Relaxed crystal structures

KMgI3 (Pnma), relaxed in r2SCAN+rVV10:
{"group": "Pnma", "cell": {"a": 10.102, "b": 4.339, "c": 16.207}, "sites": [["K", "4c", 0.0617, 0.25, 0.1759], ["Mg", "4c", 0.336, 0.25, 0.9457], ["I", "4c", 0.2161, 0.25, 0.7887], ["I", "4c", 0.332, 0.25, 0.5092], ["I", "4c", 0.4785, 0.25, 0.1043]]}

KHgCl3 (Pnma), relaxed in r2SCAN+rVV10:
{"group": "Pnma", "cell": {"a": 8.724, "b": 4.245, "c": 14.042}, "sites": [["K", "4c", 0.065, 0.25, 0.1741], ["Hg", "4c", 0.3228, 0.25, 0.9502], ["Cl", "4c", 0.2161, 0.25, 0.7883], ["Cl", "4c", 0.3458, 0.25, 0.5149], ["Cl", "4c", 0.4643, 0.25, 0.1058]]}

RbSnCl3 (Pnma), relaxed in r2SCAN+rVV10:
{"group": "Pnma", "cell": {"a": 8.598, "b": 4.227, "c": 15.962}, "sites": [["Rb", "4c", 0.0871, 0.25, 0.156], ["Sn", "4c", 0.3798, 0.25, 0.93], ["Cl", "4c", 0.2083, 0.25, 0.8033], ["Cl", "4c", 0.3134, 0.25, 0.4965], ["Cl", "4c", 0.467, 0.25, 0.1501]]}

TlCaCl3 (Pnma), relaxed in r2SCAN+rVV10:
{"group": "Pnma", "cell": {"a": 8.867, "b": 4.117, "c": 14.965}, "sites": [["Tl", "4c", 0.078, 0.25, 0.1805], ["Ca", "4c", 0.324, 0.25, 0.9441], ["Cl", "4c", 0.1962, 0.25, 0.784], ["Cl", "4c", 0.3395, 0.25, 0.5104], ["Cl", "4c", 0.4828, 0.25, 0.1036]]}

RbZnCl3 (Cmcm), relaxed in r2SCAN:
{"group": "Cmcm", "cell": {"a": 3.826, "b": 18.458, "c": 8.416}, "sites": [["Rb", "4c", 0, 0.0315, 0.25], ["Zn", "4c", 0, 0.3301, 0.25], ["Cl", "4c", 0, 0.7598, 0.25], ["Cl", "8f", 0, 0.407, 0.0411]]}

RbZnBrCl2 (Pnma), relaxed in r2SCAN:
{"group": "Pnma", "cell": {"a": 9.277, "b": 4.052, "c": 16.176}, "sites": [["Rb", "4c", 0.5203, 0.75, 0.6594], ["Zn", "4c", 0.1526, 0.25, 0.6166], ["Cl", "4c", 0.2513, 0.25, 0.7457], ["Cl", "4c", 0.3408, 0.25, 0.5315], ["Br", "4c", 0.0019, 0.75, 0.6066]]}

CsHgCl3 (Pnma), relaxed in r2SCAN:
{"group": "Pnma", "cell": {"a": 10.098, "b": 4.341, "c": 15.927}, "sites": [["Cs", "4c", 0.4773, 0.75, 0.6734], ["Hg", "4c", 0.133, 0.25, 0.586], ["Cl", "4c", 0.2122, 0.25, 0.7401], ["Cl", "4c", 0.348, 0.25, 0.5161], ["Cl", "4c", -0.0111, 0.75, 0.5928]]}

RbZnBrCl2 (Pnma), relaxed in r2SCAN+rVV10:
{"group": "Pnma", "cell": {"a": 9.102, "b": 3.998, "c": 15.981}, "sites": [["Rb", "4c", 0.5201, 0.75, 0.6598], ["Zn", "4c", 0.1491, 0.25, 0.6156], ["Cl", "4c", 0.2532, 0.25, 0.7455], ["Cl", "4c", 0.3405, 0.25, 0.5296], ["Br", "4c", 0.9937, 0.75, 0.6067]]}

CsZnBrCl2 (Pnma), relaxed in r2SCAN+rVV10:
{"group": "Pnma", "cell": {"a": 8.862, "b": 4.026, "c": 17.562}, "sites": [["Cs", "4c", 0.5539, 0.75, 0.6513], ["Zn", "4c", 0.1491, 0.25, 0.6189], ["Cl", "4c", 0.2692, 0.25, 0.7331], ["Cl", "4c", 0.3328, 0.25, 0.5331], ["Br", "4c", 0.9891, 0.75, 0.6112]]}

RbZnBrCl2 (Pnma), relaxed in r2SCAN:
{"group": "Pnma", "cell": {"a": 9.817, "b": 3.949, "c": 15.697}, "sites": [["Rb", "4c", 0.4888, 0.75, 0.673], ["Zn", "4c", 0.1423, 0.25, 0.6111], ["Cl", "4c", 0.2275, 0.25, 0.7469], ["Br", "4c", 0.3306, 0.25, 0.5191], ["Cl", "4c", 0.0129, 0.75, 0.6041]]}

RbGeCl3 (Pnma), relaxed in r2SCAN:
{"group": "Pnma", "cell": {"a": 8.76, "b": 4.069, "c": 15.618}, "sites": [["Rb", "4c", 0.0936, 0.25, 0.1572], ["Ge", "4c", 0.3619, 0.25, 0.9264], ["Cl", "4c", 0.2121, 0.25, 0.8033], ["Cl", "4c", 0.313, 0.25, 0.4928], ["Cl", "4c", 0.4758, 0.25, 0.1391]]}

RbZnCl3 (Pnma), relaxed in r2SCAN+rVV10:
{"group": "Pnma", "cell": {"a": 8.861, "b": 3.828, "c": 14.435}, "sites": [["Rb", "4c", 0.0601, 0.25, 0.1743], ["Zn", "4c", 0.338, 0.25, 0.9512], ["Cl", "4c", 0.2363, 0.25, 0.8041], ["Cl", "4c", 0.3201, 0.25, 0.5045], ["Cl", "4c", 0.4709, 0.25, 0.0952]]}
